Relaxed crystal structures

ZnGaAlSe4 (I-4), relaxed in r2SCAN:
{"group": "I-4", "cell": {"a": 5.573, "c": 10.901}, "sites": [["Zn", "2a", 0, 0, 0], ["Ga", "2b", 0, 0, 0.5], ["Al", "2c", 0, 0.5, 0.25], ["Se", "8g", 0.2385, 0.2542, 0.6327]]}

Ag2GaAlSe4 (I-4), relaxed in r2SCAN:
{"group": "I-4", "cell": {"a": 6.01, "c": 10.959}, "sites": [["Ag", "2a", 0, 0, 0], ["Ag", "2c", 0, 0.5, 0.25], ["Ga", "2b", 0, 0, 0.5], ["Al", "2d", 0, 0.5, 0.75], ["Se", "8g", 0.2152, 0.251, 0.626]]}
